Relaxed structures: monolayer SnS on PdBi2

The learned potential PET-MAD placed the sheet on the contact. DFT then relaxed the sheet and the contact's outer planes.

The sheet on a slab of the contact (Bi56Pd28S18Sn18), relaxed in r2SCAN+rVV10:
120
Lattice="3.9593 8.7013 0 -15.8373 4.3506 0 0 0 30.5656" pbc="T T F"
Bi -2.121 0.932 7.073
Bi 0.99 2.175 7.073
Bi -6.363 2.797 7.073
Bi -3.252 4.04 7.073
Bi -10.605 4.661 7.073
Bi -0.141 5.283 7.073
Bi -7.494 5.904 7.073
Bi 2.969 6.526 7.073
Bi -4.383 7.147 7.073
Bi -11.737 7.769 7.073
Bi -1.273 8.39 7.073
Bi -8.626 9.012 7.073
Bi -5.515 10.255 7.073
Bi -9.757 12.12 7.073
Pd 0 0 8.856
Pd -4.242 1.865 8.856
Pd -1.131 3.108 8.856
Pd -8.484 3.729 8.856
Pd 1.98 4.351 8.856
Pd -5.373 4.972 8.856
Pd -12.726 5.594 8.856
Pd -2.263 6.215 8.856
Pd -9.615 6.837 8.856
Pd 0.848 7.458 8.856
Pd -6.505 8.08 8.856
Pd -3.394 9.323 8.856
Pd -10.747 9.944 8.856
Pd -7.636 11.187 8.856
Bi -2.121 0.932 10.643
Bi 0.99 2.175 10.643
Bi -6.363 2.797 10.643
Bi -3.252 4.04 10.643
Bi -10.605 4.661 10.643
Bi -0.141 5.283 10.643
Bi -7.494 5.904 10.643
Bi 2.969 6.526 10.643
Bi -4.383 7.147 10.643
Bi -11.737 7.769 10.643
Bi -1.273 8.39 10.643
Bi -8.626 9.012 10.643
Bi -5.515 10.255 10.643
Bi -9.757 12.12 10.643
Bi 0 0.018 13.717
Bi -4.257 1.87 13.668
Bi -1.134 3.114 13.684
Bi -8.477 3.749 13.691
Bi -5.357 4.985 13.694
Bi -12.739 5.599 13.704
Bi -2.244 6.213 13.707
Bi -9.626 6.834 13.707
Bi 0.859 7.461 13.707
Bi -6.5 8.087 13.69
Bi -13.837 8.711 13.673
Bi -3.395 9.335 13.68
Bi -10.733 9.945 13.677
Bi -7.634 11.192 13.68
Pd -2.151 0.987 15.466
Pd 1.01 2.251 15.489
Pd -6.353 2.812 15.473
Pd -3.273 4.009 15.482
Pd -10.633 4.654 15.478
Pd -0.112 5.233 15.481
Pd -7.468 5.921 15.484
Pd -4.357 7.162 15.469
Pd -11.744 7.784 15.491
Pd -1.293 8.411 15.475
Pd -8.631 9.002 15.471
Pd -5.499 10.286 15.45
Pd -12.825 10.854 15.469
Pd -9.764 12.09 15.486
Bi 0.86 7.471 17.222
Bi -7.624 11.191 17.243
Bi 0.003 0.013 17.252
Bi -4.277 1.874 17.286
Bi -1.147 3.104 17.265
Bi -8.46 3.74 17.253
Bi -5.342 5.008 17.297
Bi -12.751 5.615 17.303
Bi -2.239 6.196 17.265
Bi -9.636 6.814 17.266
Bi -6.501 8.095 17.25
Bi -13.827 8.725 17.301
Bi -3.404 9.333 17.269
Bi -10.722 9.933 17.286
Sn -7.387 3.328 20.624
Sn -3.44 3.34 20.587
Sn 0.507 3.331 20.612
Sn -11.351 3.358 20.633
Sn -11.373 7.675 20.58
Sn -7.432 7.689 20.638
Sn -3.449 7.669 20.607
Sn -11.346 12.022 20.627
Sn 0.504 7.706 20.658
S -1.471 1.559 20.943
S 2.493 5.928 20.945
S -5.422 10.273 20.943
S -5.413 1.555 20.954
S -13.349 5.911 20.956
S -9.394 5.9 20.955
S -5.436 5.919 20.954
S -1.458 5.905 20.956
S -9.361 10.258 20.952
S -11.362 8.105 23.137
S -11.366 3.756 23.198
S -7.405 3.761 23.179
S -3.446 3.753 23.152
S 0.517 3.757 23.165
S -7.4 8.106 23.19
S -3.442 8.108 23.157
S 0.517 8.108 23.215
S -11.362 12.463 23.178
Sn -1.464 1.174 23.516
Sn -13.343 5.518 23.529
Sn -9.388 5.515 23.527
Sn -5.42 5.51 23.522
Sn -1.471 5.504 23.522
Sn 2.501 5.51 23.509
Sn -9.387 9.859 23.519
Sn -5.419 9.868 23.51
Sn -1.467 9.867 23.525

The sheet on a slab of the contact (Bi72Pd36S24Sn24), relaxed in r2SCAN+rVV10:
156
Lattice="11.878 8.7013 0 -11.878 8.7013 0 0 0 30.2987" pbc="T T F"
Bi -1.98 1.45 7.104
Bi 1.32 1.934 7.104
Bi -5.939 4.351 7.104
Bi -2.64 4.834 7.104
Bi 0.66 5.317 7.104
Bi 3.959 5.801 7.104
Bi 7.259 6.284 7.104
Bi -9.898 7.251 7.104
Bi -6.599 7.734 7.104
Bi -3.299 8.218 7.104
Bi 0 8.701 7.104
Bi 3.299 9.185 7.104
Bi 6.599 9.668 7.104
Bi -7.259 11.118 7.104
Bi -3.959 11.602 7.104
Bi -0.66 12.085 7.104
Bi 2.64 12.569 7.104
Bi -1.32 15.469 7.104
Pd 0 0 8.835
Pd -3.959 2.9 8.835
Pd -0.66 3.384 8.835
Pd 2.64 3.867 8.835
Pd 5.939 4.351 8.835
Pd -7.919 5.801 8.835
Pd -4.619 6.284 8.835
Pd -1.32 6.768 8.835
Pd 1.98 7.251 8.835
Pd 5.279 7.734 8.835
Pd 8.578 8.218 8.835
Pd -8.578 9.185 8.835
Pd -5.279 9.668 8.835
Pd -1.98 10.152 8.835
Pd 1.32 10.635 8.835
Pd 4.619 11.118 8.835
Pd -2.64 13.535 8.835
Pd 0.66 14.019 8.835
Bi -1.98 1.45 10.569
Bi 1.32 1.934 10.569
Bi -5.939 4.351 10.569
Bi -2.64 4.834 10.569
Bi 0.66 5.317 10.569
Bi 3.959 5.801 10.569
Bi 7.259 6.284 10.569
Bi -9.898 7.251 10.569
Bi -6.599 7.734 10.569
Bi -3.299 8.218 10.569
Bi 0 8.701 10.569
Bi 3.299 9.185 10.569
Bi 6.599 9.668 10.569
Bi -7.259 11.118 10.569
Bi -3.959 11.602 10.569
Bi -0.66 12.085 10.569
Bi 2.64 12.569 10.569
Bi -1.32 15.469 10.569
Bi 5.753 4.494 13.428
Bi -4.643 6.297 13.401
Bi 1.977 7.247 13.386
Bi 8.661 8.067 13.412
Bi 0.599 14.111 13.426
Bi 2.508 3.846 13.51
Bi -1.335 6.788 13.51
Bi -11.806 8.688 13.488
Bi -8.427 9.088 13.466
Bi -2.719 13.475 13.541
Bi 3.935 14.422 13.534
Bi 5.289 7.835 13.55
Bi -5.22 9.727 13.578
Bi 1.307 10.671 13.617
Bi 7.883 11.556 13.615
Bi -0.76 3.361 13.675
Bi -1.92 10.148 13.739
Bi 4.598 11.13 13.783
Pd 1.562 1.706 15.186
Pd 0.637 5.488 15.249
Pd 3.809 5.92 15.209
Pd 7.199 6.302 15.235
Pd -6.499 7.595 15.235
Pd -7.325 11.204 15.165
Pd 2.032 15.906 15.233
Pd -5.86 4.532 15.306
Pd -2.85 5.011 15.298
Pd -3.356 8.024 15.294
Pd 0.195 8.511 15.312
Pd 3.165 9.037 15.305
Pd 6.971 9.42 15.272
Pd 9.942 9.864 15.255
Pd -4.37 11.901 15.255
Pd -0.639 12.345 15.313
Pd 2.328 12.788 15.321
Pd -1.302 15.424 15.257
Bi -0.84 3.388 16.855
Bi 2.493 3.832 16.896
Bi -5.232 9.726 16.916
Bi -1.918 10.132 16.884
Bi 4.518 11.196 16.942
Bi 5.677 4.517 17.013
Bi 5.281 7.819 16.993
Bi -11.79 8.705 16.981
Bi -8.403 9.116 16.953
Bi 1.286 10.679 17.025
Bi 7.833 11.561 16.985
Bi -2.747 13.493 16.996
Bi -1.342 6.77 17.055
Bi 1.997 7.186 17.116
Bi 8.671 8.034 17.085
Bi 0.58 14.186 17.135
Bi 3.92 14.49 17.07
Bi -4.673 6.325 17.151
Sn -5.31 4.301 20.282
Sn -1.346 4.335 20.299
Sn -9.292 8.678 20.342
Sn -5.308 8.659 20.331
Sn -1.335 8.665 20.306
Sn 2.632 8.674 20.311
Sn 6.581 8.664 20.304
Sn 10.517 8.679 20.327
Sn -1.346 13.01 20.323
Sn 2.609 12.998 20.288
Sn 2.624 4.356 20.353
Sn -5.285 13.034 20.369
S 0.641 2.571 20.646
S -3.32 2.562 20.664
S -7.299 6.911 20.659
S -3.318 6.899 20.666
S 0.647 6.908 20.683
S 4.6 6.901 20.687
S 8.549 6.899 20.691
S -3.323 11.24 20.659
S 0.63 11.24 20.668
S 4.592 11.245 20.672
S -7.281 11.271 20.656
S 0.615 15.6 20.668
S -5.309 4.748 22.831
S 2.608 13.442 22.833
S -1.342 4.749 22.861
S 2.619 4.754 22.918
S -9.271 9.101 22.894
S -5.312 9.089 22.883
S -1.345 9.088 22.864
S 2.616 9.096 22.87
S 6.578 9.103 22.858
S 10.532 9.105 22.883
S -5.304 13.45 22.926
S -1.351 13.443 22.871
Sn 0.629 2.168 23.215
Sn -7.291 6.494 23.216
Sn -3.328 6.49 23.226
Sn 0.631 6.506 23.247
Sn -3.324 10.838 23.225
Sn 0.634 10.838 23.234
Sn 4.597 10.847 23.237
Sn -7.288 10.857 23.221
Sn 8.554 10.859 23.23
Sn 0.632 15.192 23.227
Sn 4.596 6.512 23.257
Sn 8.556 6.506 23.255
